Relaxed structures from a DFT study of Ni on Se's site in free-standing monolayer 2H-MoSe2

They can include metastable forms and reference structures, such as a clean host or a free molecule. Learned potentials proposed many of the starting structures, and made any amorphous part.

A slab (Mo36NiSe71, charge -1, net moment 1 μB), relaxed in HSE06:
108
Lattice="19.6876 0 0 -9.8438 17.05 0 0 0 19" pbc="T T F"
Se 0 1.908 7.801
Se 3.328 1.884 7.801
Se 16.359 1.883 7.8
Se -1.648 4.757 7.822
Se 1.649 4.756 7.823
Se -8.191 16.094 7.816
Se 8.191 16.094 7.816
Se 6.579 1.891 7.878
Se 9.844 1.892 7.894
Se 13.109 1.891 7.878
Se 4.928 4.738 7.88
Se 8.207 4.737 7.896
Se 11.481 4.737 7.896
Se 14.76 4.738 7.879
Se -3.286 7.581 7.884
Se 0 7.584 7.875
Se 3.286 7.581 7.885
Se 6.565 7.581 7.899
Se 9.844 7.581 7.905
Se 13.123 7.581 7.899
Se -4.923 10.419 7.899
Se -1.641 10.419 7.891
Se 1.642 10.419 7.892
Se 4.924 10.419 7.9
Se 8.204 10.422 7.9
Se 11.484 10.422 7.9
Se -6.561 13.258 7.884
Se -3.277 13.254 7.889
Se 0 13.255 7.893
Se 3.277 13.254 7.889
Se 6.561 13.258 7.884
Se 9.844 13.266 7.885
Se -4.906 16.093 7.869
Se -1.633 16.096 7.886
Se 1.634 16.096 7.886
Se 4.907 16.093 7.869
Mo 0.001 0.013 9.425
Mo 1.686 2.819 9.416
Mo 18.001 2.82 9.414
Mo 3.28 0.014 9.485
Mo 16.409 0.013 9.485
Mo 4.921 2.827 9.51
Mo 8.203 2.838 9.541
Mo 11.485 2.839 9.541
Mo 14.767 2.827 9.51
Mo -3.273 5.674 9.514
Mo 0.001 5.668 9.494
Mo 3.273 5.674 9.515
Mo 6.563 5.681 9.541
Mo 9.844 5.682 9.549
Mo 13.125 5.681 9.541
Mo -4.919 8.522 9.546
Mo -1.64 8.521 9.533
Mo 1.641 8.521 9.533
Mo 4.919 8.522 9.546
Mo -6.564 11.374 9.546
Mo -3.279 11.366 9.544
Mo 0 11.362 9.542
Mo 3.279 11.366 9.544
Mo 6.564 11.374 9.546
Mo 9.844 11.377 9.544
Mo -8.201 14.232 9.517
Mo -4.92 14.207 9.53
Mo -1.64 14.205 9.54
Mo 1.64 14.205 9.54
Mo 4.92 14.207 9.53
Mo 8.202 14.232 9.517
Mo -3.276 17.047 9.527
Mo 0 17.044 9.54
Mo 3.276 17.048 9.527
Mo 8.202 8.529 9.552
Mo 11.486 8.529 9.552
Se 3.23 1.885 11.146
Se 16.458 1.885 11.145
Ni -0.003 1.967 11.097
Se -1.611 4.657 11.13
Se 1.611 4.657 11.13
Se -8.234 16.183 11.133
Se 8.235 16.183 11.133
Se 6.547 1.89 11.178
Se 9.844 1.889 11.19
Se 13.141 1.89 11.178
Se 4.905 4.719 11.168
Se 8.198 4.731 11.194
Se 11.49 4.731 11.194
Se 14.783 4.719 11.167
Se 0 7.546 11.166
Se -3.27 7.554 11.182
Se 3.27 7.554 11.182
Se 6.557 7.573 11.196
Se 9.844 7.579 11.2
Se 13.131 7.573 11.195
Se -4.921 10.42 11.193
Se -1.639 10.409 11.19
Se 1.64 10.409 11.19
Se 4.921 10.42 11.194
Se 8.204 10.431 11.197
Se 11.484 10.431 11.197
Se -6.573 13.286 11.181
Se -3.285 13.264 11.188
Se 0 13.258 11.19
Se 3.285 13.264 11.189
Se 6.573 13.286 11.181
Se 9.844 13.295 11.172
Se -4.94 16.115 11.158
Se -1.645 16.102 11.187
Se 1.646 16.102 11.187
Se 4.941 16.115 11.158

A slab (Mo36NiSe71, charge -2, net moment 2 μB), relaxed in r2SCAN+rVV10:
108
Lattice="19.822 0 0 -9.911 17.1663 0 0 0 19" pbc="T T F"
Se 0.002 1.906 7.787
Se 3.346 1.891 7.797
Se 16.483 1.893 7.803
Se -1.659 4.808 7.802
Se 1.657 4.81 7.799
Se -8.229 16.187 7.802
Se 8.223 16.183 7.799
Se 6.623 1.902 7.876
Se 9.912 1.905 7.896
Se 13.202 1.902 7.877
Se 4.958 4.77 7.875
Se 8.262 4.767 7.897
Se 11.561 4.767 7.898
Se 14.864 4.769 7.877
Se -3.307 7.643 7.878
Se 3.306 7.644 7.876
Se 6.608 7.631 7.897
Se 9.911 7.629 7.905
Se 13.214 7.631 7.899
Se -0.001 7.654 7.863
Se -4.954 10.491 7.898
Se -1.652 10.5 7.888
Se 1.651 10.501 7.887
Se 4.953 10.491 7.896
Se 8.258 10.489 7.897
Se 11.565 10.489 7.898
Se -6.596 13.341 7.878
Se -3.295 13.346 7.888
Se 3.294 13.346 7.887
Se 6.595 13.34 7.876
Se 9.911 13.348 7.876
Se 0 13.351 7.893
Se -4.934 16.199 7.863
Se -1.643 16.206 7.887
Se 1.643 16.207 7.887
Se 4.933 16.199 7.863
Mo 1.691 2.879 9.407
Mo 18.142 2.88 9.413
Mo 9.905 17.126 9.409
Mo 3.309 -0.001 9.487
Mo 4.952 2.844 9.509
Mo 14.873 2.844 9.511
Mo 8.258 2.856 9.549
Mo 11.566 2.856 9.55
Mo -3.288 5.725 9.512
Mo -0.002 5.727 9.489
Mo 3.286 5.726 9.509
Mo 6.603 5.719 9.544
Mo 13.219 5.719 9.546
Mo -1.65 8.591 9.534
Mo 1.65 8.591 9.533
Mo 4.95 8.582 9.549
Mo 0 11.446 9.548
Mo 3.299 11.446 9.549
Mo 6.604 11.447 9.549
Mo 9.911 11.449 9.545
Mo -8.247 14.319 9.511
Mo -4.948 14.302 9.534
Mo -1.65 14.303 9.548
Mo 1.65 14.304 9.548
Mo 4.947 14.302 9.533
Mo 8.246 14.316 9.51
Mo -3.297 17.16 9.533
Mo 0 17.16 9.549
Mo 3.297 17.16 9.533
Mo 6.603 17.161 9.489
Mo 9.911 5.719 9.558
Mo -4.951 8.583 9.551
Mo 8.257 8.584 9.558
Mo 11.565 8.584 9.559
Mo -6.605 11.448 9.551
Mo -3.299 11.446 9.55
Ni 0.009 1.906 10.898
Se 3.231 1.905 11.138
Se 16.595 1.902 11.139
Se -1.611 4.705 11.14
Se 1.611 4.703 11.136
Se -8.296 16.283 11.136
Se 8.291 16.275 11.139
Se 6.584 1.901 11.189
Se 9.911 1.903 11.205
Se 13.239 1.901 11.19
Se 4.925 4.751 11.169
Se 8.249 4.763 11.206
Se 11.573 4.763 11.207
Se 14.896 4.75 11.172
Se -3.287 7.612 11.191
Se 0 7.61 11.172
Se 3.287 7.611 11.189
Se 6.598 7.623 11.206
Se 9.911 7.629 11.213
Se 13.224 7.623 11.208
Se -4.953 10.492 11.206
Se -1.65 10.485 11.203
Se 1.65 10.485 11.202
Se 4.952 10.491 11.205
Se 8.259 10.501 11.207
Se 11.562 10.502 11.207
Se -6.615 13.375 11.19
Se -3.307 13.355 11.203
Se 0 13.351 11.205
Se 3.307 13.355 11.202
Se 6.613 13.373 11.189
Se 9.911 13.386 11.171
Se -4.973 16.223 11.171
Se -1.658 16.213 11.202
Se 1.656 16.213 11.202
Se 4.972 16.221 11.171

A slab (Mo36NiSe71, charge -2), relaxed in r2SCAN+rVV10:
108
Lattice="19.822 0 0 -9.911 17.1663 0 0 0 19" pbc="T T F"
Se 3.391 1.885 7.778
Se 16.431 1.885 7.778
Se 0 1.951 7.812
Se -1.66 4.782 7.845
Se 1.658 4.78 7.845
Se -8.258 16.227 7.838
Se 8.259 16.229 7.84
Se 6.644 1.895 7.867
Se 9.911 1.9 7.886
Se 13.178 1.895 7.868
Se 4.966 4.772 7.883
Se 8.265 4.773 7.895
Se 11.556 4.773 7.895
Se 14.855 4.772 7.883
Se -3.309 7.629 7.898
Se 0 7.626 7.892
Se 3.309 7.628 7.899
Se 6.611 7.641 7.907
Se 9.911 7.645 7.911
Se 13.21 7.642 7.907
Se -4.96 10.494 7.911
Se -1.653 10.483 7.903
Se 1.653 10.483 7.903
Se 4.96 10.494 7.912
Se 8.263 10.51 7.914
Se 11.559 10.51 7.914
Se -3.298 13.338 7.894
Se 0 13.334 7.896
Se 3.299 13.338 7.894
Se -6.61 13.363 7.897
Se 6.61 13.364 7.897
Se 9.911 13.379 7.905
Se -4.93 16.195 7.866
Se -1.64 16.194 7.882
Se 1.641 16.194 7.882
Se 4.93 16.195 7.866
Mo 1.772 2.812 9.425
Mo 18.048 2.814 9.424
Mo 3.327 0.018 9.496
Mo 16.494 0.02 9.496
Mo 0.004 0.064 9.472
Mo 4.986 2.83 9.508
Mo 14.837 2.83 9.508
Mo 8.268 2.854 9.544
Mo 11.554 2.854 9.544
Mo -0.001 5.709 9.526
Mo 3.299 5.707 9.532
Mo 6.613 5.722 9.547
Mo 13.209 5.722 9.547
Mo 16.522 5.708 9.532
Mo -8.255 14.349 9.541
Mo -4.944 14.306 9.543
Mo -1.648 14.295 9.549
Mo 1.649 14.295 9.549
Mo 4.944 14.307 9.543
Mo 8.257 14.349 9.541
Mo -3.286 17.159 9.53
Mo 0 17.156 9.543
Mo 3.286 17.159 9.53
Mo 9.911 5.726 9.556
Mo -4.955 8.583 9.563
Mo -1.648 8.576 9.554
Mo 1.648 8.575 9.554
Mo 4.955 8.582 9.563
Mo 8.26 8.598 9.567
Mo 11.562 8.598 9.567
Mo -3.3 11.443 9.561
Mo 0 11.435 9.559
Mo 3.3 11.443 9.561
Mo -6.609 11.462 9.565
Mo 6.61 11.463 9.565
Mo 9.911 11.474 9.567
Ni 0.003 2.078 10.865
Se -1.634 4.664 11.148
Se 1.632 4.664 11.15
Se 3.295 1.89 11.17
Se 6.611 1.895 11.191
Se 9.911 1.897 11.201
Se 13.211 1.895 11.191
Se 16.528 1.892 11.17
Se 4.95 4.738 11.176
Se 14.872 4.739 11.176
Se 8.257 4.762 11.205
Se 11.565 4.762 11.205
Se -3.294 7.602 11.206
Se 0 7.596 11.198
Se 3.293 7.601 11.206
Se 6.605 7.624 11.214
Se 9.911 7.634 11.218
Se 13.216 7.624 11.214
Se -4.956 10.495 11.217
Se -1.651 10.478 11.214
Se 1.651 10.478 11.214
Se 4.956 10.495 11.217
Se 8.261 10.513 11.222
Se 11.561 10.513 11.222
Se 0 13.345 11.209
Se -6.612 13.391 11.205
Se -3.303 13.354 11.209
Se 3.303 13.354 11.209
Se 6.613 13.392 11.205
Se 9.912 13.41 11.203
Se -4.959 16.224 11.175
Se -1.651 16.207 11.199
Se 1.652 16.207 11.199
Se 4.959 16.225 11.176
Se -8.279 16.327 11.165
Se 8.282 16.328 11.164

A slab (Mo36NiSe71, charge -2, net moment 4 μB), relaxed in r2SCAN+rVV10:
108
Lattice="19.822 0 0 -9.911 17.1663 0 0 0 19" pbc="T T F"
Se 0.001 1.908 7.79
Se 3.336 1.892 7.81
Se 16.489 1.895 7.814
Se -1.659 4.811 7.797
Se 1.655 4.801 7.812
Se -8.226 16.185 7.799
Se 8.237 16.195 7.817
Se 6.616 1.906 7.884
Se 9.911 1.908 7.902
Se 13.208 1.907 7.886
Se 4.953 4.766 7.885
Se 8.258 4.767 7.902
Se 11.558 4.767 7.899
Se 14.862 4.77 7.876
Se -3.309 7.642 7.874
Se 3.308 7.637 7.883
Se 6.605 7.627 7.903
Se 9.907 7.626 7.906
Se 13.213 7.63 7.896
Se 0 7.651 7.868
Se -4.955 10.49 7.893
Se -1.649 10.5 7.887
Se 1.656 10.499 7.892
Se 4.956 10.489 7.902
Se 8.257 10.487 7.9
Se 11.563 10.488 7.897
Se -6.599 13.341 7.876
Se -3.294 13.349 7.888
Se 6.605 13.345 7.886
Se 9.911 13.345 7.876
Se 0.005 13.353 7.896
Se 3.304 13.35 7.896
Se -4.935 16.2 7.867
Se -1.641 16.212 7.891
Se 1.651 16.213 7.896
Se 4.945 16.205 7.879
Mo -1.67 2.894 9.414
Mo 1.667 2.865 9.416
Mo -9.888 17.138 9.417
Mo 13.22 0 9.542
Mo 16.529 0.008 9.5
Mo 4.94 2.843 9.519
Mo 14.881 2.855 9.519
Mo -3.29 5.724 9.511
Mo -0.008 5.719 9.489
Mo 3.281 5.719 9.519
Mo 13.218 5.718 9.544
Mo -4.95 8.582 9.545
Mo -1.656 8.586 9.532
Mo 1.654 8.585 9.536
Mo -6.604 11.448 9.545
Mo -3.301 11.444 9.545
Mo 0.003 11.445 9.548
Mo 9.911 11.449 9.545
Mo -8.253 14.315 9.513
Mo -4.953 14.301 9.532
Mo -1.648 14.307 9.548
Mo 4.961 14.307 9.542
Mo 8.263 14.317 9.52
Mo -6.61 17.161 9.489
Mo -3.302 17.163 9.536
Mo 9.913 -0.001 9.553
Mo 8.252 2.858 9.553
Mo 11.569 2.859 9.553
Mo 6.599 5.716 9.551
Mo 9.909 5.718 9.558
Mo 4.949 8.578 9.553
Mo 8.256 8.582 9.558
Mo 11.563 8.582 9.554
Mo 3.304 11.445 9.553
Mo 6.608 11.45 9.553
Mo 1.655 14.307 9.552
Ni -0.022 1.899 10.999
Se 3.228 1.893 11.145
Se 16.594 1.916 11.148
Se -1.619 4.719 11.146
Se 1.601 4.706 11.143
Se -8.284 16.265 11.147
Se 8.306 16.274 11.146
Se 6.581 1.903 11.192
Se 9.911 1.906 11.206
Se 13.243 1.909 11.193
Se 4.923 4.75 11.179
Se 8.25 4.763 11.209
Se 11.571 4.766 11.206
Se 14.891 4.76 11.175
Se -3.292 7.613 11.187
Se -0.004 7.608 11.168
Se 3.288 7.608 11.194
Se 6.598 7.623 11.208
Se 9.911 7.628 11.21
Se 13.223 7.625 11.201
Se -4.953 10.49 11.199
Se -1.65 10.485 11.197
Se 1.651 10.485 11.201
Se 4.955 10.489 11.207
Se 8.262 10.498 11.206
Se 11.564 10.499 11.201
Se -6.615 13.369 11.187
Se -3.307 13.355 11.197
Se 0.001 13.351 11.203
Se 3.313 13.357 11.204
Se 6.623 13.373 11.195
Se 9.917 13.375 11.177
Se -4.974 16.218 11.17
Se -1.656 16.214 11.202
Se 1.661 16.217 11.204
Se 4.982 16.227 11.18

A slab (Mo36NiSe71, charge -2), relaxed in HSE06:
108
Lattice="19.6876 0 0 -9.8438 17.05 0 0 0 19" pbc="T T F"
Se -0.001 1.937 7.817
Se 3.366 1.875 7.787
Se 16.324 1.877 7.791
Se 1.646 4.749 7.846
Se -1.65 4.754 7.844
Se -8.194 16.113 7.835
Se 8.197 16.116 7.838
Se 6.597 1.884 7.877
Se 9.844 1.889 7.896
Se 13.092 1.885 7.878
Se 4.932 4.74 7.888
Se 8.208 4.74 7.904
Se 11.477 4.74 7.904
Se 14.753 4.742 7.887
Se -3.288 7.58 7.899
Se 0 7.577 7.89
Se 3.286 7.577 7.901
Se 6.566 7.588 7.914
Se 9.843 7.591 7.919
Se 13.12 7.589 7.913
Se -4.926 10.424 7.915
Se -1.641 10.414 7.906
Se 1.642 10.414 7.907
Se 4.926 10.423 7.916
Se 8.206 10.436 7.92
Se 11.481 10.436 7.919
Se -3.274 13.249 7.898
Se 0.001 13.246 7.901
Se 3.276 13.249 7.9
Se -6.563 13.27 7.9
Se 6.565 13.271 7.901
Se 9.844 13.285 7.908
Se -4.893 16.085 7.869
Se -1.628 16.087 7.889
Se 1.63 16.087 7.89
Se 4.896 16.087 7.871
Mo 1.749 2.789 9.416
Mo 17.94 2.801 9.415
Mo 3.308 0.015 9.49
Mo 16.382 0.018 9.492
Mo 0.007 0.056 9.457
Mo 4.946 2.815 9.509
Mo 8.21 2.836 9.546
Mo 11.477 2.836 9.546
Mo 14.741 2.818 9.51
Mo -0.004 5.673 9.515
Mo 3.277 5.67 9.527
Mo 6.566 5.683 9.549
Mo 13.119 5.684 9.548
Mo 16.408 5.673 9.525
Mo -1.639 8.519 9.548
Mo 1.638 8.518 9.549
Mo -8.199 14.249 9.535
Mo -4.91 14.208 9.539
Mo -1.636 14.199 9.547
Mo 1.638 14.2 9.548
Mo 4.912 14.21 9.541
Mo 8.201 14.25 9.536
Mo -3.264 17.042 9.529
Mo 0.001 17.04 9.544
Mo 3.266 17.044 9.53
Mo 9.843 5.687 9.558
Mo -4.921 8.526 9.559
Mo 4.92 8.524 9.56
Mo 8.203 8.538 9.567
Mo 11.484 8.538 9.566
Mo -6.564 11.384 9.561
Mo -3.277 11.365 9.557
Mo 0 11.358 9.555
Mo 3.278 11.365 9.558
Mo 6.564 11.384 9.563
Mo 9.844 11.393 9.564
Ni 0.006 1.977 10.943
Se -1.623 4.636 11.131
Se 1.617 4.63 11.13
Se -8.221 16.216 11.15
Se 8.228 16.218 11.148
Se 3.26 1.875 11.159
Se 6.56 1.883 11.184
Se 9.844 1.885 11.196
Se 13.128 1.884 11.184
Se 16.43 1.882 11.158
Se 4.911 4.708 11.169
Se 8.199 4.73 11.2
Se 11.487 4.731 11.199
Se 14.774 4.711 11.169
Se -0.001 7.544 11.184
Se 3.269 7.549 11.195
Se -3.271 7.552 11.194
Se 6.558 7.573 11.207
Se 9.843 7.583 11.211
Se 13.128 7.574 11.206
Se -4.921 10.424 11.207
Se -1.639 10.406 11.203
Se 1.639 10.406 11.204
Se 4.922 10.423 11.208
Se 8.204 10.441 11.213
Se 11.484 10.442 11.212
Se -6.568 13.3 11.194
Se -3.28 13.263 11.199
Se 0.001 13.255 11.2
Se 3.282 13.264 11.2
Se 6.57 13.301 11.195
Se 9.845 13.319 11.191
Se -4.926 16.114 11.165
Se -1.641 16.098 11.192
Se 1.642 16.098 11.192
Se 4.929 16.116 11.167

A slab (Mo36NiSe71, charge -2), relaxed in HSE06:
108
Lattice="19.6876 0 0 -9.8438 17.05 0 0 0 19" pbc="T T F"
Se -0.006 1.891 7.814
Se 3.301 1.876 7.826
Se 16.376 1.886 7.816
Se -1.654 4.803 7.799
Se 1.635 4.761 7.827
Se -8.152 16.058 7.8
Se 8.182 16.081 7.817
Se 6.566 1.89 7.888
Se 9.842 1.893 7.902
Se 13.114 1.892 7.882
Se 4.913 4.731 7.891
Se 8.197 4.733 7.905
Se 11.479 4.735 7.902
Se 14.761 4.74 7.881
Se -3.287 7.6 7.88
Se 0 7.609 7.869
Se 3.279 7.582 7.888
Se 6.557 7.574 7.905
Se 9.839 7.575 7.909
Se 13.123 7.581 7.899
Se -4.918 10.421 7.897
Se -1.637 10.434 7.888
Se 1.644 10.43 7.893
Se 4.92 10.418 7.903
Se 8.2 10.415 7.902
Se 11.486 10.416 7.9
Se -6.546 13.245 7.88
Se -3.267 13.256 7.888
Se 0.006 13.264 7.895
Se 3.28 13.26 7.893
Se 6.555 13.253 7.882
Se 9.845 13.254 7.881
Se -4.894 16.086 7.868
Se -1.629 16.099 7.892
Se 1.64 16.101 7.893
Se 4.916 16.099 7.876
Mo 1.642 2.84 9.433
Mo -1.669 2.913 9.402
Mo -9.795 16.991 9.404
Mo 13.125 -0.001 9.533
Mo 16.418 0.007 9.494
Mo 4.907 2.823 9.52
Mo 8.197 2.836 9.549
Mo 11.487 2.837 9.547
Mo 14.77 2.83 9.509
Mo -3.269 5.698 9.51
Mo -0.021 5.701 9.491
Mo 3.258 5.679 9.52
Mo 6.551 5.676 9.548
Mo 13.126 5.684 9.541
Mo -4.92 8.529 9.544
Mo -1.64 8.54 9.53
Mo 1.638 8.534 9.534
Mo 4.914 8.522 9.549
Mo -6.558 11.366 9.544
Mo -3.274 11.37 9.544
Mo 0.003 11.372 9.544
Mo 3.28 11.371 9.547
Mo 6.561 11.37 9.547
Mo 9.845 11.367 9.541
Mo -8.185 14.211 9.51
Mo -4.907 14.201 9.53
Mo -1.634 14.207 9.544
Mo 1.644 14.21 9.545
Mo 4.922 14.208 9.534
Mo 8.196 14.217 9.51
Mo -6.556 17.022 9.49
Mo -3.274 17.043 9.533
Mo 0.004 17.046 9.547
Mo 9.839 5.679 9.554
Mo 8.197 8.523 9.555
Mo 11.485 8.525 9.552
Ni -0.037 1.873 11.055
Se 3.2 1.872 11.137
Se 16.495 1.912 11.124
Se -1.611 4.701 11.145
Se 1.582 4.674 11.137
Se -8.217 16.147 11.145
Se 8.263 16.171 11.125
Se 6.537 1.886 11.184
Se 9.844 1.891 11.196
Se 13.151 1.892 11.183
Se 4.886 4.715 11.174
Se 8.191 4.729 11.199
Se 11.492 4.732 11.195
Se 14.791 4.724 11.161
Se -3.268 7.57 11.18
Se -0.004 7.568 11.165
Se 3.261 7.559 11.185
Se 6.55 7.57 11.199
Se 9.842 7.576 11.201
Se 13.132 7.574 11.195
Se -4.917 10.422 11.193
Se -1.637 10.42 11.191
Se 1.64 10.418 11.193
Se 4.919 10.421 11.196
Se 8.204 10.428 11.196
Se 11.485 10.427 11.195
Se -6.562 13.276 11.18
Se -3.278 13.264 11.191
Se 0.005 13.263 11.194
Se 3.29 13.269 11.193
Se 6.574 13.284 11.183
Se 9.846 13.288 11.162
Se -4.931 16.103 11.165
Se -1.641 16.102 11.192
Se 1.652 16.106 11.193
Se 4.95 16.119 11.163

A slab (Mo36NiSe71, charge +1, net moment 1 μB), relaxed in HSE06:
108
Lattice="19.6876 0 0 -9.8438 17.05 0 0 0 19" pbc="T T F"
Se 0 1.898 7.719
Se 3.284 1.913 7.776
Se 6.563 1.904 7.84
Se 13.125 1.904 7.84
Se 16.404 1.913 7.776
Se -1.656 4.726 7.781
Se 1.657 4.728 7.78
Se 4.927 4.74 7.841
Se 14.761 4.74 7.843
Se -3.288 7.572 7.844
Se 0 7.573 7.834
Se 3.288 7.573 7.842
Se -1.644 10.416 7.845
Se 1.643 10.416 7.844
Se -6.572 13.258 7.844
Se -3.285 13.258 7.844
Se 0 13.26 7.845
Se 3.284 13.258 7.843
Se 6.571 13.258 7.842
Se 9.844 13.257 7.844
Se -8.219 16.095 7.78
Se -4.923 16.103 7.829
Se -1.64 16.106 7.842
Se 1.64 16.106 7.842
Se 4.922 16.103 7.828
Se 8.219 16.094 7.78
Se 9.844 1.901 7.852
Se 8.206 4.74 7.854
Se 11.483 4.74 7.855
Se 6.567 7.579 7.855
Se 9.844 7.579 7.861
Se 13.121 7.579 7.856
Se -4.928 10.417 7.855
Se 4.927 10.417 7.854
Se 8.206 10.417 7.856
Se 11.482 10.417 7.857
Mo 3.242 0.026 9.441
Mo 16.445 0.025 9.441
Mo -0.001 0.055 9.387
Mo -1.606 2.813 9.39
Mo 1.607 2.815 9.389
Mo 0 5.633 9.445
Mo 6.554 0.008 9.485
Mo 9.844 0.002 9.495
Mo 13.133 0.008 9.485
Mo 4.899 2.84 9.48
Mo 8.197 2.845 9.501
Mo 11.491 2.845 9.501
Mo 14.789 2.839 9.48
Mo -3.268 5.663 9.483
Mo 3.269 5.664 9.481
Mo 6.561 5.682 9.503
Mo 9.844 5.683 9.51
Mo 13.128 5.682 9.504
Mo -1.643 8.512 9.489
Mo 1.643 8.512 9.488
Mo 4.921 8.518 9.503
Mo 8.203 8.526 9.511
Mo 11.485 8.526 9.511
Mo 14.767 8.518 9.504
Mo -3.283 11.365 9.498
Mo 0 11.361 9.494
Mo 3.283 11.365 9.497
Mo 6.568 11.372 9.504
Mo 9.844 11.371 9.506
Mo 13.119 11.373 9.505
Mo -8.214 14.233 9.483
Mo -4.933 14.213 9.487
Mo -1.645 14.211 9.493
Mo 1.645 14.211 9.492
Mo 4.933 14.213 9.486
Mo 8.213 14.231 9.482
Se 3.201 1.892 11.098
Se 6.54 1.895 11.139
Se 9.844 1.894 11.148
Se 13.148 1.895 11.14
Se 16.487 1.891 11.099
Se -1.598 4.661 11.099
Se 1.6 4.663 11.098
Se 4.909 4.728 11.139
Se 14.779 4.727 11.14
Se 0 7.534 11.116
Se -3.27 7.556 11.143
Se 3.271 7.556 11.142
Se -1.639 10.408 11.143
Se 1.639 10.408 11.143
Se -6.575 13.283 11.142
Se -3.29 13.268 11.142
Se 0 13.261 11.141
Se 3.29 13.268 11.141
Se 6.574 13.283 11.141
Se 9.843 13.28 11.142
Se -4.957 16.125 11.113
Se -1.65 16.107 11.141
Se 1.65 16.107 11.14
Se 4.957 16.124 11.113
Se -8.241 16.183 11.097
Se 8.24 16.181 11.095
Se 8.199 4.734 11.157
Se 11.489 4.733 11.158
Se 6.558 7.575 11.158
Se 9.844 7.578 11.162
Se 13.129 7.575 11.159
Se -4.922 10.42 11.152
Se 4.922 10.42 11.151
Se 8.203 10.426 11.159
Se 11.484 10.426 11.16
Ni 0.008 1.878 11.281

A slab (Mo36NiSe71, charge +1, net moment 1 μB), relaxed in HSE06:
108
Lattice="19.6876 0 0 -9.8438 17.05 0 0 0 19" pbc="T T F"
Se -0.004 1.892 7.72
Se 3.28 1.912 7.78
Se 6.56 1.903 7.843
Se 13.126 1.903 7.844
Se 16.407 1.913 7.782
Se -1.659 4.729 7.777
Se 1.655 4.727 7.78
Se 4.925 4.737 7.845
Se 14.759 4.738 7.843
Se -3.29 7.573 7.841
Se -0.001 7.577 7.829
Se 3.288 7.572 7.843
Se -1.644 10.418 7.842
Se 1.644 10.418 7.844
Se -6.571 13.255 7.841
Se -3.284 13.259 7.842
Se 0.001 13.262 7.846
Se 3.286 13.26 7.845
Se 6.57 13.257 7.844
Se 9.843 13.254 7.843
Se -8.218 16.09 7.776
Se -4.923 16.102 7.829
Se -1.64 16.107 7.844
Se 1.642 16.107 7.845
Se 4.926 16.105 7.834
Se 8.219 16.093 7.781
Se 9.843 1.901 7.855
Se 8.203 4.739 7.857
Se 11.481 4.739 7.857
Se 6.565 7.576 7.857
Se 9.842 7.577 7.862
Se 13.12 7.577 7.856
Se -4.928 10.416 7.853
Se 4.927 10.416 7.855
Se 8.204 10.415 7.857
Se 11.481 10.415 7.855
Mo 0.007 0.041 9.39
Mo 3.239 0.02 9.441
Mo 16.451 0.026 9.446
Mo -1.6 2.826 9.391
Mo 1.593 2.815 9.386
Mo -0.003 5.637 9.441
Mo 6.552 0.007 9.487
Mo 9.844 0.002 9.498
Mo 13.135 0.008 9.489
Mo 4.896 2.838 9.483
Mo 8.195 2.844 9.505
Mo 11.491 2.844 9.505
Mo 14.789 2.84 9.483
Mo -3.269 5.665 9.481
Mo 3.265 5.663 9.483
Mo 6.558 5.681 9.506
Mo 9.842 5.682 9.512
Mo 13.127 5.682 9.505
Mo -1.644 8.514 9.486
Mo 1.642 8.513 9.487
Mo 4.919 8.517 9.504
Mo 8.201 8.524 9.512
Mo 11.484 8.525 9.511
Mo 14.766 8.518 9.502
Mo -3.283 11.365 9.496
Mo 0 11.361 9.493
Mo 3.283 11.366 9.498
Mo 6.568 11.371 9.504
Mo 9.844 11.369 9.504
Mo 13.119 11.37 9.502
Mo -8.213 14.228 9.481
Mo -4.933 14.211 9.486
Mo -1.645 14.211 9.493
Mo 1.646 14.211 9.494
Mo 4.934 14.213 9.489
Mo 8.214 14.229 9.483
Se 3.192 1.886 11.097
Se 6.537 1.894 11.142
Se 13.149 1.896 11.143
Se 16.492 1.895 11.1
Se -1.598 4.669 11.099
Se 1.589 4.664 11.096
Se 4.905 4.726 11.142
Se 14.78 4.729 11.141
Se -0.002 7.536 11.113
Se -3.271 7.558 11.141
Se 3.268 7.556 11.142
Se -4.922 10.419 11.149
Se -1.64 10.409 11.141
Se 1.639 10.409 11.142
Se -6.575 13.28 11.14
Se -3.29 13.267 11.141
Se 0 13.261 11.141
Se 3.29 13.268 11.143
Se 6.576 13.281 11.143
Se 9.845 13.277 11.141
Se -4.959 16.122 11.113
Se -1.651 16.106 11.142
Se 1.651 16.107 11.144
Se 4.96 16.125 11.116
Se -8.24 16.173 11.099
Se 8.247 16.176 11.1
Se 9.843 1.894 11.152
Se 8.197 4.733 11.16
Se 11.489 4.734 11.16
Se 6.557 7.574 11.16
Se 9.843 7.577 11.163
Se 13.129 7.575 11.159
Se 4.921 10.419 11.151
Se 8.203 10.424 11.159
Se 11.484 10.424 11.158
Ni 0.024 1.904 11.28
